Relaxed structures: InAs/In0.25Al0.75Sb on In0.875Al0.125As(001)

Each layer is strained to the substrate's lattice, and an alloy is one quasirandom cell.

Bulk In0.25Al0.75Sb, strained in its (001) plane (12 Al, 4 In and 16 Sb atoms), relaxed in r2SCAN+rVV10:
32
Lattice="8.5334 0 0 0 8.5334 0 0 0 12.9299" pbc="T T T"
Al 4.313 4.285 0.786
Al 8.482 4.29 0.784
Al 4.323 8.512 0.788
In 8.482 8.512 0.787
Sb 2.128 4.269 2.263
Sb 2.219 8.531 2.346
Sb 6.399 4.278 2.447
Sb 6.317 8.525 2.53
In 2.142 2.157 4.062
Al 6.389 2.153 4.065
In 2.143 6.377 4.065
Al 6.39 6.382 4.063
Sb 4.348 2.143 5.747
Sb 8.451 2.136 5.731
Sb 4.359 6.39 5.732
Sb 8.441 6.398 5.716
Al 4.303 4.276 7.295
Al 8.492 4.277 7.297
Al 4.305 8.523 7.295
Al 8.495 8.524 7.295
Sb 2.141 4.347 8.8
Sb 2.135 8.452 8.816
Sb 6.399 0.001 8.926
Sb 6.387 4.266 8.91
In 2.155 2.142 10.489
Al 6.38 2.144 10.483
Al 2.155 6.389 10.481
Al 6.384 6.39 10.482
Sb 8.526 6.318 12.017
Sb 8.438 2.217 12.1
Sb 4.282 6.4 12.098
Sb 4.365 2.13 12.182

A superlattice of the two layers (17 Al, 24 As, 31 In and 24 Sb atoms), relaxed in r2SCAN:
96
Lattice="8.5334 0 0 0 8.5334 0 0 0 37.8237" pbc="T T T"
In 4.285 0.004 0.786
In 8.513 0.005 0.778
In 4.286 4.263 0.825
In 8.513 4.263 0.787
As 2.13 0.003 2.297
As 6.402 0.002 2.345
As 2.123 4.264 2.313
As 6.41 4.265 2.361
In 2.13 6.404 3.85
In 2.13 2.13 3.854
In 6.403 2.13 3.882
In 6.403 6.404 3.879
As 0.008 2.132 5.403
As 4.259 2.133 5.398
As 0.008 6.402 5.4
As 4.259 6.401 5.396
In 0.004 0 6.934
In 4.263 0 6.933
In 0.004 4.267 6.934
In 4.263 4.267 6.933
As 2.132 0 8.467
As 6.401 0 8.463
As 2.133 4.267 8.471
As 6.401 4.267 8.467
In 2.131 2.13 10
In 6.403 2.13 10.003
In 2.131 6.403 10
In 6.403 6.403 10.003
As 0.004 2.129 11.543
As 4.264 2.123 11.528
As 0.004 6.404 11.542
As 4.264 6.41 11.528
In 4.26 4.267 13.04
In 0.008 -0.001 13.087
In 4.261 -0.001 13.079
In 0.008 4.267 13.073
As 2.138 0 14.641
As 6.397 0 14.608
As 2.154 4.266 14.602
As 6.382 4.265 14.567
In 6.381 2.151 16.117
In 6.381 6.382 16.113
In 2.157 2.15 16.163
In 2.157 6.382 16.161
As 8.511 2.229 17.645
As 8.51 6.303 17.645
As 4.294 2.135 17.733
As 4.296 6.398 17.735
Al 4.311 0 19.046
Al 8.491 4.266 19.038
In 8.489 0 19.07
Al 4.304 4.266 19.054
Sb 2.126 4.266 20.53
Sb 2.227 0.001 20.62
Sb 6.402 4.258 20.693
Sb 6.305 0.01 20.784
In 2.143 2.162 22.325
Al 6.387 2.157 22.326
In 2.144 6.372 22.321
Al 6.388 6.379 22.291
Sb 4.349 2.144 24.003
Sb 8.45 2.136 23.984
Sb 4.368 6.389 23.974
Sb 8.433 6.397 23.955
Al 4.304 4.28 25.539
Al 8.49 4.28 25.538
Al 4.306 8.52 25.536
Al 8.493 8.52 25.535
Sb 2.14 4.349 27.037
Sb 6.388 4.267 27.149
Sb 2.134 8.45 27.051
Sb 6.399 0.001 27.162
In 2.154 2.141 28.723
Al 6.381 2.143 28.714
Al 2.154 6.39 28.713
Al 6.385 6.391 28.713
Sb 8.525 6.32 30.242
Sb 8.434 2.215 30.331
Sb 4.283 6.401 30.321
Sb 4.368 2.129 30.409
Al 4.315 4.288 31.933
Al 8.478 4.293 31.933
Al 4.325 8.51 31.939
In 8.477 8.509 31.945
Sb 2.128 4.272 33.397
Sb 2.222 8.53 33.489
Sb 6.396 4.288 33.595
Sb 6.311 8.517 33.688
In 2.146 2.163 35.194
Al 6.384 2.158 35.2
In 2.146 6.373 35.204
Al 6.384 6.378 35.233
Sb 8.449 2.138 36.827
Sb 8.456 6.396 36.843
Sb 4.349 2.155 36.86
Sb 4.343 6.379 36.877
